Relaxed crystal structures

Sc3Ti2Pt3 (P63/mcm), relaxed in r2SCAN:
{"group": "P6_3/mcm", "cell": {"a": 8.026, "c": 5.238}, "sites": [["Ti", "4d", "1/3", "2/3", 0], ["Sc", "6g", 0.2557, 0, 0.25], ["Pt", "6g", 0.5997, 0, 0.25]]}

V5Si3 (P63/mcm), relaxed in r2SCAN:
{"group": "P6_3/mcm", "cell": {"a": 7.105, "c": 4.802}, "sites": [["V", "4d", "1/3", "2/3", 0], ["V", "6g", 0.2463, 0, 0.25], ["Si", "6g", 0.6047, 0, 0.25]]}

Ir3Al5 (P63/mcm), relaxed in r2SCAN:
{"group": "P6_3/mcm", "cell": {"a": 7.36, "c": 5.07}, "sites": [["Al", "4d", "1/3", "2/3", 0], ["Al", "6g", 0.2556, 0, 0.25], ["Ir", "6g", 0.6144, 0, 0.25]]}

Sc3Ti2Ir3 (P63/mcm), relaxed in r2SCAN:
{"group": "P6_3/mcm", "cell": {"a": 7.801, "c": 5.337}, "sites": [["Ti", "4d", "1/3", "2/3", 0], ["Sc", "6g", 0.2499, 0, 0.25], ["Ir", "6g", 0.5917, 0, 0.25]]}

Sc3V2Pt3 (P63/mcm), relaxed in r2SCAN:
{"group": "P6_3/mcm", "cell": {"a": 7.925, "c": 5.189}, "sites": [["V", "4d", "1/3", "2/3", 0], ["Sc", "6g", 0.2546, 0, 0.25], ["Pt", "6g", 0.5991, 0, 0.25]]}

Sc3Hf2Pt3 (P63/mcm), relaxed in r2SCAN:
{"group": "P6_3/mcm", "cell": {"a": 8.071, "c": 5.543}, "sites": [["Hf", "4d", "1/3", "2/3", 0], ["Sc", "6g", 0.2411, 0, 0.25], ["Pt", "6g", 0.5968, 0, 0.25]]}
